Relaxed point defects in ScInP2O8 (I-4m2)

Each is one defect in a periodic cell, named by the atoms that it adds and removes. Nearby atoms may have rearranged, and its site needn't be the most stable one. Unless it was free, the lattice is the bulk crystal's, which may come from another functional.

One O vacancy (In8O63P16Sc8, charge +2), loosely relaxed in r2SCAN:
95
Lattice="6.6422 -6.6422 5.8467 6.6422 6.6422 5.8467 -6.6422 -6.6422 5.8467" pbc="T T T"
O 0.095 -1.159 1.872
P 0.012 0 2.887
O -1.22 -3.295 3.41
O 1.185 -3.28 3.421
O 1.118 0 3.951
P -0.02 -3.298 4.376
In 3.101 -0.002 4.543
O -3.391 -4.569 4.915
O 3.322 -4.489 4.855
O 3.328 -2.137 4.862
O 3.328 2.134 4.86
O -0.011 -4.511 5.315
O -0.034 -2.101 5.357
P -3.346 -3.352 5.866
P 3.316 -3.318 5.852
P 3.317 3.316 5.85
Sc 6.685 0.001 5.964
O 2.169 -6.645 6.268
O 4.514 0 6.293
O -2.053 -6.64 6.443
O 4.528 -6.643 6.407
O 2.099 0 6.432
O -2.163 -3.368 6.844
O 2.137 -3.291 6.832
O 4.484 -3.341 6.848
O 4.483 3.342 6.847
P 3.29 -6.643 7.319
In -0.002 -3.284 7.29
In 6.622 -3.331 7.303
P 3.351 0 7.33
In 6.623 3.332 7.302
O 0.21 -7.838 7.649
O 0.221 -5.444 7.646
O 6.736 -5.482 7.719
P -2.629 -6.639 7.836
O 0.052 -1.173 7.845
O 6.637 -1.175 7.793
O 6.637 1.176 7.793
O -3.392 -7.861 8.274
O 3.229 -7.835 8.288
O 3.23 -5.451 8.288
O -3.405 -5.424 8.268
O 3.386 -1.199 8.286
O 3.387 1.199 8.285
P 0.1 -6.639 8.563
Sc 3.301 -9.963 8.771
Sc 3.302 -3.321 8.772
Sc 9.944 -3.294 8.779
P 0.053 0 8.829
P 6.657 0 8.775
Sc 9.943 3.294 8.779
O -1.442 -6.632 9.025
O -1.208 -9.911 9.23
O -1.207 -3.373 9.229
O 1.193 -9.93 9.285
O 1.195 -3.352 9.286
O 7.828 -3.36 9.268
O 5.422 -3.346 9.259
O 5.437 -6.642 9.657
O 7.856 0 9.723
O 0.946 -6.641 9.804
O 5.504 -0.001 9.787
O 1.206 0 9.883
P -0.026 -9.925 10.222
In 3.32 -6.642 10.235
P -0.025 -3.357 10.222
P 6.622 -3.344 10.224
In 3.411 0.001 10.215
In 9.988 -0.001 10.212
O 3.323 -8.831 10.705
O 3.321 -4.451 10.704
O 9.965 -2.154 10.7
O 3.251 -2.072 10.764
O -0.04 -11.134 11.182
O -0.074 -8.712 11.178
O -0.074 -4.571 11.178
O 6.608 -4.542 11.203
O -0.038 -2.15 11.183
O 6.633 -2.131 11.164
Sc 6.762 0.001 11.589
Sc 6.605 -6.642 11.722
P 3.296 -3.289 11.713
Sc 13.128 0 11.684
O 2.141 -6.641 12.172
O 4.537 -6.641 12.175
O 2.12 -9.933 12.695
O 2.12 -3.35 12.696
O 8.78 -3.352 12.677
O 4.48 -3.276 12.689
P 3.345 -6.642 13.148
In 6.64 -3.357 13.137
O 6.695 -5.469 13.693
O 3.346 -7.84 14.106
O 3.346 -5.445 14.108
O 5.483 -6.642 15.632

One O vacancy (In8O63P16Sc8, charge +1, atomic moments summing to 0.7 μB), loosely relaxed in r2SCAN:
95
Lattice="6.6422 -6.6422 5.8467 6.6422 6.6422 5.8467 -6.6422 -6.6422 5.8467" pbc="T T T"
O 0.121 -1.162 1.864
Sc -3.326 -3.332 2.94
P 0.027 0.001 2.866
O -1.199 -3.277 3.397
O 1.204 -3.297 3.413
O 1.131 0.001 3.938
P -0.004 -3.299 4.365
In 3.11 0 4.577
O 3.326 -4.482 4.857
O -3.312 -4.446 4.874
O 3.328 -2.132 4.866
O 3.328 2.132 4.865
O -0.004 -4.503 5.317
O -0.013 -2.098 5.333
P 3.32 -3.313 5.856
P 3.321 3.312 5.856
Sc 6.654 0.001 5.972
O 2.195 -6.643 6.26
O 4.48 0.001 6.336
O 4.568 -6.642 6.403
O -1.914 -6.641 6.541
O 2.066 -0.001 6.468
O 2.14 -3.288 6.832
O 4.49 -3.332 6.845
O 4.49 3.332 6.845
O -2.152 -3.302 6.852
P 3.332 -6.643 7.306
In 0.006 -3.293 7.284
In 6.633 -3.333 7.294
In 6.634 3.336 7.294
P 3.316 0 7.39
O 0.261 -7.837 7.677
O 6.761 -5.478 7.712
O 0.263 -5.445 7.676
O -0.093 -1.174 7.762
O 6.599 -1.174 7.802
O 6.6 1.176 7.803
P -2.573 -6.642 7.883
O -3.348 -7.865 8.293
O 3.255 -7.839 8.27
O -3.354 -5.422 8.29
O 3.256 -5.447 8.27
O 3.35 -1.21 8.315
O 3.35 1.21 8.315
P 0.14 -6.641 8.593
Sc 3.317 -3.31 8.787
Sc 9.955 -3.296 8.778
P 6.6 0.001 8.795
Sc 9.955 3.295 8.778
O -1.389 -6.638 9.084
O -1.203 -9.907 9.233
O -1.202 -3.377 9.233
O 5.444 -3.364 9.243
O 1.196 -9.939 9.278
O 1.197 -3.344 9.279
O 7.846 -3.343 9.26
O 5.452 -6.643 9.643
O 1.095 0.001 9.719
O 7.822 0.001 9.724
O 0.988 -6.641 9.833
O 5.459 0 9.809
P -0.018 -9.924 10.219
In 3.307 -6.642 10.213
P -0.017 -3.359 10.219
P 6.638 -3.342 10.212
In 9.962 0 10.216
In 3.248 -0.001 10.405
O 3.322 -8.747 10.711
O 3.322 -4.538 10.711
O 3.333 -2.197 10.721
O 9.97 -2.16 10.704
O -0.03 -11.134 11.172
O -0.066 -8.715 11.18
O -0.065 -4.567 11.18
O 6.629 -4.543 11.179
O -0.028 -2.149 11.173
O 6.639 -2.138 11.164
Sc 6.759 0.001 11.602
P 3.317 -9.921 11.707
Sc 6.562 -6.642 11.686
P 3.318 -3.364 11.707
O 2.088 -6.642 12.203
O 4.484 -6.642 12.165
O 2.133 -9.913 12.685
O 2.134 -3.372 12.685
O 8.783 -3.354 12.678
O 4.491 -3.342 12.699
In 6.648 -3.348 13.13
P 3.302 -6.642 13.152
O 6.551 -5.466 13.609
O 3.314 -7.841 14.111
O 3.314 -5.444 14.111
P 6.567 -6.641 14.591
O 5.402 -6.641 15.602
Sc 6.579 -6.641 17.467

One Sc vacancy (In8O64P16Sc7, charge -3), loosely relaxed in r2SCAN:
95
Lattice="6.6422 -6.6422 5.8467 6.6422 6.6422 5.8467 -6.6422 -6.6422 5.8467" pbc="T T T"
O -0.005 -1.245 2.137
P 0.001 -0.001 2.954
O -1.21 -3.37 3.422
O 1.209 -3.367 3.422
O 1.18 -0.006 3.995
P 0 -3.344 4.366
In 3.302 0 4.386
O -3.319 -4.489 4.853
O 3.32 -4.488 4.852
O 3.325 -2.147 4.867
O 3.324 2.146 4.866
O -0.001 -2.146 5.324
O 0.001 -4.532 5.352
P -3.324 -3.325 5.847
P 3.325 -3.325 5.847
Sc 0 0 5.848
P 3.325 3.324 5.847
Sc 6.644 0 5.856
O 4.533 -0.001 6.341
O -4.451 -6.646 6.37
O -2.051 -6.642 6.382
O 2.053 -6.643 6.381
O 4.453 -6.642 6.37
O 2.146 -0.001 6.368
O -2.146 -3.324 6.827
O 2.146 -3.324 6.827
O 4.488 -3.32 6.841
O 4.489 3.319 6.841
In 6.643 -3.453 7.247
In 6.643 3.453 7.249
P -3.287 -6.643 7.315
P 3.288 -6.643 7.315
In -0.001 -3.301 7.305
P 3.344 0 7.326
O 0.003 -1.179 7.701
O 0.002 -7.82 7.787
O 0.002 -5.464 7.788
O 6.642 -1.186 7.785
O 6.644 1.187 7.786
O 6.648 -5.395 7.989
O -3.27 -7.845 8.3
O 3.272 -7.844 8.3
O -3.272 -5.441 8.3
O 3.272 -5.441 8.3
O 3.368 -1.209 8.272
O 3.37 1.209 8.271
P 0.002 0.003 8.738
Sc -3.318 -9.961 8.768
Sc 3.318 -9.961 8.771
P 0.001 -6.642 8.77
Sc -3.318 -3.324 8.768
Sc 3.319 -3.325 8.77
P 6.643 0 8.77
O -1.202 -9.912 9.239
O 1.202 -9.913 9.24
O -1.201 -3.372 9.24
O 1.203 -3.369 9.241
O 5.434 -3.272 9.267
O 7.852 -3.269 9.269
O 1.245 0.004 9.557
O -1.177 -6.642 9.752
O 1.179 -6.642 9.753
O 5.463 -6.641 9.842
O 5.456 0 9.754
O 7.829 -0.001 9.756
P -0.001 -9.93 10.224
In 3.342 -6.642 10.236
P 0 -3.355 10.225
P 6.643 -3.298 10.212
In 3.189 0 10.292
In 10.095 -0.001 10.291
O 3.319 -8.788 10.713
O 3.318 -4.496 10.713
O 3.325 -2.154 10.699
O 9.965 -2.155 10.699
O -0.003 -11.095 11.169
O -0.001 -8.694 11.159
O 0.001 -4.59 11.16
O 6.644 -4.498 11.168
O -0.002 -2.19 11.17
O 6.641 -2.11 11.199
P 3.319 -3.318 11.693
Sc 6.643 0.001 11.685
O 2.111 -6.643 12.187
O 4.498 -6.642 12.219
O 2.153 -9.963 12.686
O 2.154 -3.321 12.686
O 4.497 -3.319 12.673
O 8.789 -3.317 12.674
P 3.298 -6.642 13.175
In 6.642 -3.341 13.151
O 6.647 -5.461 13.543
O 3.272 -7.851 14.12
O 3.27 -5.432 14.118
O 5.396 -6.637 15.396

One Sc vacancy (In8O64P16Sc7, charge -2, atomic moments summing to 0.9 μB), loosely relaxed in r2SCAN:
95
Lattice="6.6422 -6.6422 5.8467 6.6422 6.6422 5.8467 -6.6422 -6.6422 5.8467" pbc="T T T"
O -0.003 -1.227 2.102
P 0.001 -0.001 2.96
O -1.204 -3.341 3.408
O 1.205 -3.338 3.409
O 1.181 -0.004 3.975
P 0 -3.33 4.362
In 3.324 -0.001 4.391
O -3.312 -4.484 4.852
O 3.312 -4.484 4.852
O 3.321 -2.141 4.865
O 3.32 2.14 4.865
O 0 -4.524 5.338
O -0.001 -2.131 5.324
P -3.319 -3.319 5.847
P 3.319 -3.32 5.847
Sc 0 0 5.847
P 3.32 3.319 5.847
Sc 6.643 0.001 5.853
O -4.45 -6.645 6.364
O -2.048 -6.642 6.385
O 2.048 -6.643 6.384
O 4.451 -6.642 6.365
O 2.131 -0.001 6.368
O 4.524 0 6.355
O -2.14 -3.32 6.829
O 2.14 -3.319 6.828
O 4.484 -3.313 6.841
O 4.485 3.311 6.84
In 6.642 -3.406 7.236
In 6.643 3.405 7.236
P -3.287 -6.643 7.316
P 3.287 -6.643 7.315
In 0 -3.323 7.301
P 3.33 0 7.331
O 0.002 -1.179 7.719
O 0.001 -7.817 7.785
O 0.002 -5.465 7.785
O 6.643 -1.185 7.785
O 6.644 1.185 7.786
O 6.647 -5.416 7.95
O -3.275 -7.844 8.301
O 3.276 -7.842 8.3
O -3.277 -5.443 8.3
O 3.276 -5.443 8.301
O 3.34 -1.205 8.284
O 3.34 1.204 8.284
P 0.001 0.002 8.734
Sc -3.313 -9.956 8.769
Sc 3.314 -9.956 8.77
P 0.001 -6.641 8.77
Sc -3.313 -3.329 8.769
Sc 3.315 -3.33 8.77
P 6.643 0 8.77
O -1.2 -9.917 9.239
O 1.2 -9.917 9.239
O -1.199 -3.367 9.24
O 1.201 -3.365 9.24
O 5.439 -3.303 9.255
O 7.847 -3.301 9.255
O 1.227 0.004 9.592
O -1.175 -6.641 9.755
O 1.176 -6.642 9.755
O 5.462 -6.641 9.821
O 5.458 0 9.754
O 7.827 -0.001 9.755
P 0 -9.928 10.224
In 3.319 -6.642 10.239
P 0.001 -3.355 10.224
P 6.643 -3.313 10.209
In 3.237 0 10.305
In 10.048 -0.001 10.305
O 3.324 -8.783 10.712
O 3.323 -4.502 10.712
O 3.332 -2.159 10.699
O 9.957 -2.159 10.699
O -0.001 -11.092 11.176
O 0 -8.69 11.155
O 0.001 -4.593 11.156
O 6.643 -4.513 11.169
O 0 -2.192 11.177
O 6.642 -2.119 11.185
P 3.324 -3.323 11.693
Sc 6.642 0 11.687
O 2.119 -6.643 12.201
O 4.512 -6.642 12.217
O 2.158 -9.955 12.687
O 2.158 -3.329 12.687
O 4.502 -3.324 12.675
O 8.783 -3.322 12.675
In 6.642 -3.318 13.147
P 3.312 -6.642 13.178
O 6.645 -5.461 13.565
O 3.302 -7.847 14.132
O 3.301 -5.438 14.132
O 5.414 -6.638 15.436

One P vacancy (In8O64P15Sc8, charge -5), loosely relaxed in r2SCAN:
95
Lattice="6.6422 -6.6422 5.8467 6.6422 6.6422 5.8467 -6.6422 -6.6422 5.8467" pbc="T T T"
Sc -0.001 -0.114 0.491
O 0 -1.371 1.846
O -1.219 -3.391 3.439
O 1.219 -3.391 3.44
O 1.16 0.381 4.037
P 0 -3.323 4.371
In 3.191 0.04 4.385
O -3.318 -4.478 4.845
O 3.319 -4.478 4.845
O 3.276 -2.122 4.806
O 3.391 2.137 4.884
O 0 -2.089 5.283
O -0.001 -4.483 5.381
P 3.297 -3.284 5.812
P 3.322 3.315 5.843
O -2.122 -6.651 6.342
O 2.121 -6.652 6.342
O -4.49 -6.627 6.347
O 4.489 -6.627 6.348
O 2.146 -0.084 6.43
O 4.539 -0.023 6.351
O -2.139 -3.285 6.799
O 2.139 -3.285 6.798
O 4.492 -3.243 6.754
O 4.486 3.348 6.83
P -3.303 -6.638 7.311
P 3.301 -6.638 7.311
In 0 -3.314 7.303
In 6.642 -3.317 7.299
P 3.364 -0.034 7.338
In 6.642 3.323 7.275
O 6.642 1.158 7.746
O 0 -5.45 7.828
O 0 -1.181 7.804
O 6.642 -1.189 7.814
O -0.001 -7.818 7.939
O 6.641 -5.365 7.859
O -3.257 -5.428 8.241
O 3.254 -5.428 8.241
O -3.321 -7.829 8.281
O 3.319 -7.829 8.282
O 3.423 -1.22 8.315
O 3.365 1.192 8.268
P -0.001 -6.602 8.831
Sc 3.514 -3.379 8.778
Sc 9.77 -3.379 8.778
P 6.642 0.009 8.784
O 5.424 -3.802 9.147
O 7.86 -3.802 9.147
O -1.22 -9.94 9.245
O 1.22 -9.94 9.246
O -1.217 -3.378 9.228
O 1.217 -3.377 9.229
P 6.643 -5.041 9.511
O 1.215 0.028 9.697
O 5.449 0.065 9.729
O 7.835 0.065 9.729
O -1.191 -6.565 9.816
O 1.189 -6.565 9.817
O 5.481 -6.26 9.883
P -0.001 -9.948 10.181
In 3.45 -6.602 10.232
P 0 -3.312 10.172
In 3.294 -0.001 10.244
In 9.989 -0.001 10.244
O 3.368 -8.764 10.653
O 3.253 -4.505 10.73
O 3.377 -2.158 10.703
O 9.909 -2.158 10.703
O 0 -2.074 11.027
O -0.001 -8.717 11.141
O -0.001 -11.122 11.153
O 6.642 -4.683 11.155
O 0 -4.486 11.199
O 6.641 -1.901 11.329
P 3.345 -9.927 11.658
Sc -0.001 -6.634 11.682
Sc 6.642 -6.637 11.683
P 3.321 -3.326 11.689
Sc 6.642 -0.114 11.739
O 2.103 -6.665 12.197
O 4.496 -6.724 12.277
O 2.15 -9.886 12.6
O 4.473 -3.369 12.693
O 8.811 -3.368 12.693
O 2.156 -3.294 12.677
In 6.642 -3.311 12.79
P 3.277 -6.675 13.185
O 6.643 -5.443 13.623
O 3.276 -5.45 14.115
O 3.217 -7.862 14.162
P 6.642 -6.616 14.627
Sc 3.34 -3.319 14.603
Sc 9.944 -3.32 14.603
O 5.426 -6.615 15.543

One P vacancy (In8O64P15Sc8, charge -4, atomic moments summing to 0.9 μB), loosely relaxed in r2SCAN:
95
Lattice="6.6422 -6.6422 5.8467 6.6422 6.6422 5.8467 -6.6422 -6.6422 5.8467" pbc="T T T"
Sc -0.001 -0.132 0.458
O 0 -1.355 1.855
O -1.219 -3.387 3.435
O 1.219 -3.387 3.435
O 1.153 0.434 4.054
P 0 -3.322 4.366
In 3.238 0.03 4.387
O -3.322 -4.483 4.847
O 3.323 -4.483 4.847
O 3.28 -2.127 4.811
O 3.387 2.131 4.873
O 0 -2.078 5.271
O -0.001 -4.477 5.38
P 3.301 -3.292 5.814
P 3.318 3.309 5.837
Sc 0 -0.024 5.862
O -2.127 -6.658 6.348
O 2.125 -6.658 6.347
O -4.498 -6.629 6.352
O 4.497 -6.629 6.352
O 2.146 -0.075 6.405
O 4.537 -0.028 6.353
O -2.143 -3.292 6.807
O 2.142 -3.292 6.806
O 4.49 -3.25 6.767
O 4.484 3.349 6.823
P -3.309 -6.642 7.313
P 3.307 -6.642 7.313
In 0 -3.322 7.298
In 6.642 -3.293 7.271
P 3.357 -0.035 7.333
In 6.642 3.33 7.279
O 0 -5.444 7.826
O 0 -1.181 7.798
O 6.642 -1.189 7.81
O 6.642 1.158 7.753
O 6.642 -5.355 7.862
O -0.001 -7.809 7.952
O -3.268 -5.433 8.249
O 3.264 -5.433 8.248
O -3.33 -7.829 8.292
O 3.327 -7.829 8.292
O 3.4 -1.225 8.306
O 3.359 1.187 8.265
P -0.001 -6.589 8.835
Sc 3.465 -3.376 8.77
Sc 9.82 -3.376 8.771
P 6.642 0.005 8.786
O -1.216 -9.946 9.234
O 1.216 -9.946 9.235
O 5.439 -3.8 9.151
O 7.846 -3.801 9.151
O -1.216 -3.372 9.23
O 1.217 -3.371 9.23
P 6.642 -4.986 9.482
O 1.213 0.032 9.696
O 5.449 0.049 9.732
O 7.834 0.049 9.733
O -1.189 -6.553 9.822
O 1.187 -6.552 9.823
O 5.488 -6.209 9.9
P 0 -9.949 10.178
In 3.404 -6.612 10.233
P 0 -3.308 10.176
In 3.297 -0.005 10.244
In 9.987 -0.005 10.245
O 3.364 -8.769 10.658
O 3.256 -4.511 10.719
O 3.383 -2.166 10.692
O 9.903 -2.167 10.692
O 0 -2.067 11.028
O -0.001 -8.713 11.131
O 6.642 -4.679 11.132
O -0.001 -11.119 11.157
O 0 -4.479 11.202
O 6.642 -1.93 11.361
P 3.341 -9.934 11.661
Sc -0.001 -6.624 11.691
P 3.325 -3.333 11.684
Sc 6.642 -0.132 11.738
O 2.104 -6.67 12.199
O 4.496 -6.716 12.253
O 2.151 -9.894 12.614
O 4.478 -3.388 12.685
O 8.806 -3.388 12.684
O 2.158 -3.293 12.669
In 6.642 -3.282 12.879
P 3.284 -6.677 13.18
O 6.643 -5.451 13.604
O 3.281 -5.455 14.112
O 3.24 -7.867 14.153
P 6.642 -6.616 14.627
Sc 3.333 -3.328 14.599
Sc 9.951 -3.328 14.599
O 5.428 -6.61 15.542

One In vacancy (In7O64P16Sc8, charge -3), loosely relaxed in r2SCAN:
95
Lattice="6.6422 -6.6422 5.8467 6.6422 6.6422 5.8467 -6.6422 -6.6422 5.8467" pbc="T T T"
O -0.001 -1.219 1.962
P 0 -0.016 2.928
O -1.202 -3.322 3.423
O 1.2 -3.32 3.422
O 1.175 -0.036 3.941
P -0.001 -3.32 4.384
In 3.321 0.001 4.384
O -3.286 -4.496 4.827
O 3.282 -4.496 4.828
O 3.285 -2.144 4.828
O 3.346 2.136 4.868
O 0 -4.521 5.346
O 0 -2.119 5.345
P -3.304 -3.32 5.84
P 3.304 -3.32 5.84
P 3.331 3.322 5.835
Sc 6.642 -6.499 5.915
Sc 6.642 -0.142 5.914
O -4.514 -6.641 6.341
O 4.514 -6.639 6.34
O 4.514 0 6.341
O -2.119 -6.638 6.354
O 2.117 -6.64 6.354
O 2.118 -0.003 6.353
O -2.102 -3.32 6.807
O 2.102 -3.318 6.809
O 4.459 -3.321 6.797
O 4.494 3.322 6.842
P -3.324 -6.639 7.308
P 3.323 -6.639 7.307
In 0 -3.321 7.331
P 3.323 -0.002 7.308
In 6.642 3.322 7.284
O -0.001 -7.808 7.791
O 0.001 -5.469 7.773
O 6.644 -5.504 7.818
O 0 -1.173 7.773
O 6.642 -1.136 7.819
O 6.643 1.219 7.807
O -3.324 -7.844 8.262
O 3.324 -7.843 8.262
O -3.322 -5.448 8.275
O 3.32 -5.449 8.275
O 3.322 -1.192 8.275
O 3.323 1.203 8.262
Sc 3.464 -3.321 8.702
Sc 9.819 -3.321 8.701
Sc -3.301 -9.962 8.778
Sc 3.301 -9.962 8.778
P 0 -6.632 8.78
P 0 -0.01 8.78
P 6.642 0.018 8.776
O -1.207 -9.962 9.238
O 1.205 -9.961 9.238
O -1.207 -3.321 9.268
O 1.208 -3.32 9.269
O 5.381 -3.324 9.397
O 7.902 -3.323 9.396
O -1.185 -6.617 9.747
O 1.185 -6.618 9.747
O 1.184 -0.025 9.748
O 5.467 -6.677 9.788
O 5.466 0.038 9.787
O 7.818 0.038 9.788
In 3.321 -6.641 10.232
P 0 -3.321 10.231
P 6.642 -3.322 10.213
In 3.32 0.001 10.232
In 9.964 0.001 10.232
P -0.001 -9.962 10.251
O 3.358 -8.787 10.675
O 3.295 -4.505 10.716
O 3.297 -2.135 10.715
O 9.989 -2.136 10.714
O -0.001 -11.224 11.065
O 0 -8.702 11.067
O -0.001 -4.529 11.193
O 6.642 -4.527 11.226
O -0.001 -2.113 11.194
O 6.641 -2.114 11.223
Sc 6.642 -6.622 11.686
P 3.311 -3.32 11.683
Sc 6.642 -0.019 11.684
O 2.127 -6.642 12.188
O 4.524 -6.645 12.201
O 2.184 -9.963 12.644
O 2.148 -3.319 12.69
O 4.488 -3.32 12.671
O 8.796 -3.32 12.671
P 3.318 -6.644 13.154
In 6.642 -3.32 13.154
O 6.643 -5.474 13.64
O 3.319 -7.835 14.121
O 3.318 -5.439 14.109
O 5.458 -6.668 15.595

One In vacancy (In7O64P16Sc8, charge -2, atomic moments summing to 0.9 μB), loosely relaxed in r2SCAN:
95
Lattice="6.6422 -6.6422 5.8467 6.6422 6.6422 5.8467 -6.6422 -6.6422 5.8467" pbc="T T T"
O 0 -1.217 1.956
Sc -3.322 -3.32 2.93
Sc 3.321 -3.32 2.929
P 0 -0.015 2.928
O -1.199 -3.322 3.422
O 1.199 -3.321 3.423
O 1.175 -0.036 3.939
P -0.001 -3.321 4.386
In 3.319 -0.001 4.385
O -3.286 -4.495 4.832
O 3.286 -4.494 4.832
O 3.286 -2.145 4.832
O 3.32 2.142 4.853
O -0.001 -4.52 5.349
O -0.001 -2.122 5.349
P -3.304 -3.32 5.842
P 3.305 -3.32 5.843
Sc -0.001 -0.002 5.84
Sc 6.643 -6.546 5.926
Sc 6.642 -0.095 5.923
O -4.511 -6.65 6.343
O 4.511 -6.649 6.343
O 4.511 0.009 6.343
O -2.113 -6.643 6.353
O 2.113 -6.644 6.352
O 2.113 0.002 6.352
O -2.103 -3.32 6.814
O 2.102 -3.32 6.813
O 4.461 -3.319 6.802
O 4.488 3.321 6.829
P -3.318 -6.645 7.309
P 3.317 -6.645 7.308
In -0.001 -3.32 7.33
P 3.317 0.004 7.308
In 6.642 3.322 7.288
O 0 -7.815 7.792
O 0.001 -5.472 7.789
O 6.643 -5.503 7.814
O 0 -1.168 7.789
O 6.642 -1.14 7.813
O 6.642 1.216 7.801
O -3.319 -7.849 8.264
O 3.318 -7.849 8.264
O -3.314 -5.452 8.274
O 3.312 -5.452 8.274
O 3.312 -1.189 8.274
O 3.317 1.208 8.264
Sc 3.408 -3.321 8.687
P 0 -6.641 8.786
P 0 0.001 8.786
P 6.642 0.016 8.774
O -1.205 -9.962 9.251
O 1.205 -9.962 9.251
O -1.207 -3.321 9.271
O 1.206 -3.32 9.271
O 5.399 -3.322 9.361
O 7.885 -3.321 9.361
O 5.467 -6.678 9.785
O -1.181 -6.639 9.761
O 1.181 -6.639 9.761
O 1.181 -0.002 9.762
O 5.467 0.036 9.783
O 7.817 0.036 9.784
P 0 -9.962 10.241
In 3.323 -6.644 10.232
P 0 -3.32 10.234
P 6.642 -3.321 10.217
In 3.323 0.003 10.233
In 9.961 0.003 10.232
O 3.357 -8.787 10.679
O 3.321 -4.5 10.7
O 3.322 -2.14 10.701
O 9.964 -2.14 10.701
O -0.001 -11.208 11.085
O 0 -8.717 11.084
O -0.001 -4.528 11.195
O 6.641 -4.527 11.209
O -0.001 -2.112 11.195
O 6.641 -2.115 11.209
P 3.323 -3.32 11.677
P 9.961 -3.32 11.677
Sc 6.642 0.002 11.687
O 2.13 -6.634 12.19
O 4.528 -6.639 12.2
O 2.181 -9.962 12.647
O 2.153 -3.321 12.675
O 4.497 -3.32 12.671
O 8.787 -3.321 12.671
P 3.324 -6.638 13.156
In 6.642 -3.32 13.153
O 6.643 -5.467 13.639
O 3.328 -7.831 14.121
O 3.324 -5.434 14.111
Sc 3.233 -9.963 14.533
O 5.461 -6.644 15.609

One interstitial O atom (In8O65P16Sc8, charge -2), loosely relaxed in r2SCAN:
97
Lattice="6.6422 -6.6422 5.8467 6.6422 6.6422 5.8467 -6.6422 -6.6422 5.8467" pbc="T T T"
Sc 0.016 -0.047 0.065
O 0.328 -1.191 1.781
Sc 3.311 3.306 2.919
O -1.148 -3.598 3.418
O 1.237 -3.346 3.48
O 1.023 -0.191 3.933
P 0.007 -3.385 4.403
In 3.202 -0.033 4.356
O -3.304 -4.485 4.837
O 3.39 -4.492 4.861
O 3.355 -2.151 4.851
O 3.358 2.12 4.856
O -0.107 -2.169 5.337
O 0.051 -4.551 5.41
Sc -0.009 -6.619 5.837
P 3.343 -3.319 5.847
P 3.333 3.297 5.844
O 2.058 -6.492 6.227
O 4.424 -6.799 6.336
O -4.475 -6.563 6.28
O 2.134 0.007 6.335
O 4.531 -0.025 6.335
O -2.101 -6.622 6.353
O -2.174 -3.344 6.85
O 2.154 -3.31 6.814
O 4.531 3.373 6.802
O 4.496 -3.309 6.865
P 3.194 -6.679 7.26
P -3.323 -6.639 7.287
In 6.617 -3.44 7.346
In -0.011 -3.302 7.294
P 3.339 0.008 7.299
In 6.669 3.384 7.317
O 6.45 -5.597 7.739
O 6.661 1.152 7.724
O -0.013 -7.805 7.779
O -0.018 -5.455 7.807
O 0.022 -1.178 7.789
O 6.632 -1.208 7.782
O 2.824 -7.873 8.129
O -3.322 -7.859 8.224
O 3.308 -5.481 8.23
O -3.356 -5.465 8.292
O 3.314 -1.197 8.269
O 3.351 1.214 8.25
P 6.64 -0.005 8.737
Sc 3.43 -9.834 8.752
P 6.352 -6.804 8.814
P -0.009 -6.637 8.788
Sc 3.32 -3.345 8.781
P -0.002 -0.006 8.778
O 5.091 -7.769 8.897
O 1.199 -3.354 9.23
O 7.835 -3.354 9.242
O -1.184 -9.954 9.265
O 1.22 -9.974 9.297
O -1.208 -3.332 9.253
O 5.446 -3.289 9.351
O 5.464 0.019 9.731
O 7.817 0.024 9.714
O -1.203 -6.664 9.758
O 1.159 -6.623 9.783
O 1.177 0.01 9.757
O 5.582 -5.94 10.021
P 0.012 -9.973 10.246
In 3.548 -6.668 10.164
P 0.003 -3.338 10.207
In 3.319 0.03 10.201
In 9.96 -0.013 10.219
P 6.68 -3.278 10.269
O 3.305 -8.787 10.725
O 3.276 -4.491 10.693
O 9.898 -2.182 10.688
O 3.301 -2.138 10.714
O 0.027 -2.122 11.124
O -0.023 -11.18 11.2
O -0.003 -8.781 11.214
O -0.004 -4.52 11.184
O 6.696 -2.029 11.163
O 6.834 -4.374 11.334
P 3.305 -9.977 11.689
Sc 0.016 -6.658 11.676
Sc 6.649 -6.534 11.661
P 3.326 -3.33 11.687
O 2.136 -6.656 12.176
O 4.542 -6.689 12.253
O 4.526 -3.333 12.648
O 2.125 -10.003 12.674
O 2.174 -3.354 12.7
O 8.839 -3.393 12.707
P 3.311 -6.664 13.153
In 6.704 -3.286 13.2
O 6.632 -5.456 13.659
O 3.279 -7.865 14.127
O 3.32 -5.457 14.122
Sc 3.335 -3.335 14.607
O 5.457 -6.67 15.603
